Relaxed structures from a DFT study of these cases:
- Ga in place of one Al atom in the top plane of the Al/Ni-terminated NiAl(110) surface
- Ga in place of one Al atom 2.1 Å below the Al/Ni-terminated NiAl(110) surface
- Ga in place of one Al atom 4.2 Å below the Al/Ni-terminated NiAl(110) surface

They can include metastable forms, forms that only their symmetry keeps from distorting, and reference structures, such as a clean host or a free molecule. Many lattices were held, and may come from another functional. Learned potentials proposed many of the starting structures, and made any amorphous part.

A slab (35 Al, 1 Ga and 36 Ni atoms), relaxed in rev-vdW-DF2 with the first 24 atoms held:
72
Lattice="8.6358 0 0 -2.8786 8.1419 0 0 0 23.7" pbc="T T F"
Ni 0 0 5.5
Al 6.237 0.678 5.5
Ni 3.838 1.357 5.5
Al 1.439 2.035 5.5
Ni -0.96 2.714 5.5
Al 5.277 3.392 5.5
Ni 2.879 4.071 5.5
Al 0.48 4.75 5.5
Ni -1.919 5.428 5.5
Al 4.318 6.106 5.5
Ni 1.919 6.785 5.5
Al -0.48 7.463 5.5
Al 4.318 0 7.535
Ni 1.919 0.678 7.535
Al -0.48 1.357 7.535
Ni 5.757 2.035 7.535
Al 3.358 2.714 7.535
Ni 0.959 3.392 7.535
Al -1.439 4.071 7.535
Ni 4.798 4.75 7.535
Al 2.399 5.428 7.535
Ni 0 6.106 7.535
Al -2.399 6.785 7.535
Ni 3.838 7.463 7.535
Ni 0 0 9.564
Al 6.237 0.679 9.567
Ni 3.838 1.357 9.564
Al 1.439 2.035 9.567
Ni -0.959 2.714 9.564
Al 5.278 3.392 9.567
Ni 2.879 4.07 9.562
Al 0.48 4.749 9.567
Ni -1.919 5.428 9.563
Al 4.318 6.107 9.567
Ni 1.919 6.785 9.562
Al -0.48 7.464 9.567
Ni 1.921 0.679 11.606
Al -0.48 1.357 11.6
Ni 5.755 2.034 11.606
Al 3.357 2.717 11.599
Ni 0.958 3.391 11.604
Al 7.196 4.07 11.598
Ni 4.798 4.749 11.603
Al 2.399 5.428 11.596
Ni -0.001 6.107 11.603
Al -2.398 6.786 11.598
Ni 3.839 7.465 11.604
Al 1.441 8.139 11.599
Al 6.237 0.676 13.644
Ni 3.838 1.357 13.61
Al 1.438 2.038 13.644
Ni 7.674 2.715 13.618
Al 5.274 3.395 13.644
Ni 2.877 4.072 13.61
Al 0.479 4.749 13.636
Ni -1.919 5.428 13.616
Al 4.318 6.106 13.636
Ni 1.92 6.783 13.61
Al -0.478 7.461 13.644
Ni -2.877 8.14 13.618
Ni 1.92 0.68 15.566
Ni 5.755 2.034 15.566
Ni 0.958 3.402 15.571
Ni 4.787 4.758 15.57
Ni 0.009 6.098 15.57
Ni 3.838 7.453 15.571
Al 4.315 0.006 15.75
Al 3.359 2.709 15.749
Al 8.154 1.357 15.754
Al 7.185 4.071 15.754
Al -2.39 6.785 15.755
Ga 2.397 5.428 15.854

A slab (35 Al, 1 Ga and 36 Ni atoms), relaxed in rev-vdW-DF2 with the first 24 atoms held:
72
Lattice="8.6358 0 0 -2.8786 8.1419 0 0 0 23.7" pbc="T T F"
Ni 0 0 5.5
Al 6.237 0.678 5.5
Ni 3.838 1.357 5.5
Al 1.439 2.035 5.5
Ni -0.96 2.714 5.5
Al 5.277 3.392 5.5
Ni 2.879 4.071 5.5
Al 0.48 4.75 5.5
Ni -1.919 5.428 5.5
Al 4.318 6.106 5.5
Ni 1.919 6.785 5.5
Al -0.48 7.463 5.5
Al 4.318 0 7.535
Ni 1.919 0.678 7.535
Al -0.48 1.357 7.535
Ni 5.757 2.035 7.535
Al 3.358 2.714 7.535
Ni 0.959 3.392 7.535
Al -1.439 4.071 7.535
Ni 4.798 4.75 7.535
Al 2.399 5.428 7.535
Ni 0 6.106 7.535
Al -2.399 6.785 7.535
Ni 3.838 7.463 7.535
Ni 0 0 9.563
Al 6.237 0.679 9.568
Ni 3.838 1.356 9.562
Al 1.438 2.035 9.567
Ni -0.959 2.714 9.562
Al 5.277 3.393 9.566
Ni 2.879 4.071 9.562
Al 0.481 4.75 9.567
Ni -1.919 5.428 9.562
Al 4.318 6.106 9.567
Ni 1.92 6.785 9.563
Al -0.48 7.464 9.568
Ni 1.919 0.678 11.608
Al -0.479 1.357 11.599
Ni 5.758 2.031 11.6
Al 3.352 2.712 11.592
Ni 0.959 3.392 11.608
Al -1.433 4.073 11.592
Ni 4.796 4.754 11.6
Al 2.398 5.428 11.599
Ni 0 6.106 11.608
Al -2.398 6.786 11.599
Ni 3.838 7.463 11.605
Al 1.438 8.141 11.599
Ni 0.001 0 13.618
Al 6.239 0.67 13.641
Ni 3.834 1.354 13.618
Al 1.436 2.035 13.644
Ni -0.957 2.715 13.619
Ga 5.277 3.392 13.628
Ni 2.876 4.069 13.619
Al 0.482 4.749 13.643
Ni -1.916 5.429 13.618
Al 4.314 6.115 13.64
Ni 1.917 6.784 13.619
Al -0.48 7.463 13.643
Ni 1.916 0.677 15.57
Ni 5.756 2.035 15.56
Ni 0.959 3.392 15.571
Ni 4.798 4.749 15.56
Ni 0.001 6.107 15.569
Ni 3.837 7.463 15.571
Al 4.317 0.001 15.76
Al 8.154 1.358 15.76
Al 3.349 2.711 15.778
Al -1.432 4.074 15.778
Al 2.399 5.427 15.76
Al 6.235 6.783 15.76

A slab (35 Al, 1 Ga and 36 Ni atoms), relaxed in rev-vdW-DF2 with the first 24 atoms held:
72
Lattice="8.6358 0 0 -2.8786 8.1419 0 0 0 23.7" pbc="T T F"
Ni 0 0 5.5
Al 6.237 0.678 5.5
Ni 3.838 1.357 5.5
Al 1.439 2.035 5.5
Ni -0.96 2.714 5.5
Al 5.277 3.392 5.5
Ni 2.879 4.071 5.5
Al 0.48 4.75 5.5
Ni -1.919 5.428 5.5
Al 4.318 6.106 5.5
Ni 1.919 6.785 5.5
Al -0.48 7.463 5.5
Al 4.318 0 7.535
Ni 1.919 0.678 7.535
Al -0.48 1.357 7.535
Ni 5.757 2.035 7.535
Al 3.358 2.714 7.535
Ni 0.959 3.392 7.535
Al -1.439 4.071 7.535
Ni 4.798 4.75 7.535
Al 2.399 5.428 7.535
Ni 0 6.106 7.535
Al -2.399 6.785 7.535
Ni 3.838 7.463 7.535
Ni 0 -0.001 9.563
Al 6.238 0.678 9.567
Ni 3.84 1.353 9.559
Al 1.434 2.033 9.562
Ni -0.959 2.714 9.563
Al 5.283 3.395 9.562
Ni 2.877 4.074 9.559
Al 0.479 4.75 9.567
Ni -1.919 5.428 9.563
Al 4.318 6.107 9.567
Ni 1.919 6.785 9.562
Al -0.48 7.463 9.567
Ni 1.916 0.674 11.607
Al 8.154 1.357 11.599
Ni 5.762 2.034 11.607
Ga 3.358 2.714 11.594
Ni 0.954 3.393 11.607
Al -1.438 4.071 11.598
Ni 4.8 4.753 11.607
Al 2.396 5.435 11.599
Ni -0.001 6.106 11.607
Al -2.399 6.785 11.598
Ni 3.839 7.463 11.607
Al 1.442 8.134 11.598
Al 6.237 0.678 13.643
Ni 3.838 1.356 13.617
Al 1.432 2.032 13.648
Ni -0.96 2.714 13.617
Al 5.283 3.395 13.648
Ni 2.878 4.071 13.617
Al 0.479 4.75 13.643
Ni -1.919 5.428 13.616
Al 4.317 6.106 13.643
Ni 1.919 6.785 13.618
Al -0.48 7.463 13.643
Ni 5.756 8.14 13.616
Ni 1.918 0.677 15.569
Ni 5.756 2.035 15.569
Ni 0.958 3.392 15.569
Ni 4.797 4.75 15.569
Ni -0.001 6.107 15.568
Ni 3.836 7.463 15.568
Al 4.316 0.002 15.756
Al 8.153 1.356 15.76
Al 3.357 2.714 15.759
Al -1.44 4.072 15.76
Al 2.397 5.426 15.755
Al 6.235 6.785 15.758
